Relaxed surfaces of MnBi (P63/mmc)

Miller indices refer to the conventional cell with roughly a = 4.3 Å, c = 6.1 Å. A slab's termination, or an adsorbate's site, needn't be the most stable one. Unless it was free, the lattice is the bulk crystal's, which may come from another functional.

A (10-12) slab (8 Bi and 8 Mn atoms, net moment 32.2 μB), relaxed in r2SCAN:
16
Lattice="4.3046 0 0 0 9.6094 0 0 0 22.2995" pbc="T T F"
Bi 2.152 9.37 7.186
Mn 0 1.569 7.745
Bi 2.152 3.693 7.809
Mn 2.152 6.58 7.757
Bi 0 6.707 9.628
Mn 0 3.788 9.778
Mn 2.152 8.708 9.963
Bi 0 0.935 10.557
Bi 2.152 3.822 11.742
Mn 0 5.659 12.337
Mn 2.152 0.969 12.521
Bi 2.152 7.659 12.672
Bi 0 1.064 14.491
Mn 0 7.787 14.542
Mn 2.152 3.188 14.555
Bi 0 4.997 15.113

A (10-12) slab with H added as an adsorbate (16 Bi, 1 H and 16 Mn atoms, net moment 63.3 μB), relaxed in r2SCAN with the first 16 atoms held:
33
Lattice="8.6091 0 0 0 9.6094 0 0 0 22.2995" pbc="T T F"
Bi 2.152 9.37 5.936
Bi 6.457 9.37 5.936
Mn 0 1.569 6.495
Mn 4.305 1.569 6.495
Mn 2.152 6.58 6.507
Mn 6.457 6.58 6.507
Bi 2.152 3.693 6.559
Bi 6.457 3.693 6.559
Bi 0 6.707 8.378
Bi 4.305 6.707 8.378
Mn 0 3.788 8.528
Mn 4.305 3.788 8.528
Mn 2.152 8.708 8.713
Mn 6.457 8.708 8.713
Bi 0 0.935 9.307
Bi 4.305 0.935 9.307
Bi 2.143 3.809 10.507
Bi 6.466 3.809 10.507
Mn 0 5.665 11.09
Mn 4.305 5.656 11.076
Mn 2.155 0.945 11.262
Mn 6.454 0.945 11.262
Bi 2.135 7.648 11.419
Bi 6.474 7.648 11.419
Bi 4.305 1.025 13.239
Bi 0 1.105 13.198
Mn 2.184 3.142 13.29
Mn 6.425 3.142 13.29
Mn 4.305 7.757 13.272
Mn 0 7.75 13.369
Bi 0 4.892 13.822
Bi 4.305 4.972 13.855
H 0 7.942 14.981

A (10-12) slab with CO added as an adsorbate (16 Bi, 1 C, 16 Mn and 1 O atoms, net moment 62.4 μB), relaxed in r2SCAN with the first 16 atoms held:
34
Lattice="8.6091 0 0 0 9.6094 0 0 0 22.2995" pbc="T T F"
Bi 2.152 9.37 5.936
Bi 6.457 9.37 5.936
Mn 0 1.569 6.495
Mn 4.305 1.569 6.495
Mn 2.152 6.58 6.507
Mn 6.457 6.58 6.507
Bi 2.152 3.693 6.559
Bi 6.457 3.693 6.559
Bi 0 6.707 8.378
Bi 4.305 6.707 8.378
Mn 0 3.788 8.528
Mn 4.305 3.788 8.528
Mn 2.152 8.708 8.713
Mn 6.457 8.708 8.713
Bi 0 0.935 9.307
Bi 4.305 0.935 9.307
Bi 2.147 3.818 10.501
Bi 6.473 3.82 10.526
Mn 4.318 5.668 11.107
Mn 8.591 5.712 11.082
Mn 6.459 0.948 11.224
Mn 2.159 0.939 11.252
Bi 2.147 7.623 11.32
Bi 6.418 7.689 11.59
Bi 0.014 1.009 13.186
Bi 4.322 1.025 13.196
Mn 2.183 3.112 13.281
Mn 6.463 3.062 13.289
Mn 0.058 7.645 13.264
Mn 4.107 7.722 13.444
Bi 0.025 4.89 13.823
Bi 4.345 4.86 13.844
C 1.448 7.771 14.479
O 2.501 7.862 15.018

A (10-12) slab (16 Bi and 16 Mn atoms, net moment 64.2 μB), relaxed in r2SCAN with the first 16 atoms held:
32
Lattice="8.6091 0 0 0 9.6094 0 0 0 22.2995" pbc="T T F"
Bi 2.152 9.37 5.936
Bi 6.457 9.37 5.936
Mn 0 1.569 6.495
Mn 4.305 1.569 6.495
Mn 2.152 6.58 6.507
Mn 6.457 6.58 6.507
Bi 2.152 3.693 6.559
Bi 6.457 3.693 6.559
Bi 0 6.707 8.378
Bi 4.305 6.707 8.378
Mn 0 3.788 8.528
Mn 4.305 3.788 8.528
Mn 2.152 8.708 8.713
Mn 6.457 8.708 8.713
Bi 0 0.935 9.307
Bi 4.305 0.935 9.307
Bi 2.154 3.799 10.499
Bi 6.459 3.801 10.504
Mn 0.001 5.646 11.083
Mn 4.309 5.645 11.08
Mn 2.156 0.943 11.273
Mn 6.46 0.949 11.269
Bi 2.156 7.642 11.421
Bi 6.457 7.65 11.427
Bi 0.007 1.036 13.245
Bi 4.314 1.04 13.245
Mn 2.162 3.151 13.306
Mn 6.473 3.15 13.312
Mn 0.007 7.756 13.294
Mn 4.304 7.756 13.298
Bi 0.013 4.961 13.86
Bi 4.318 4.956 13.854
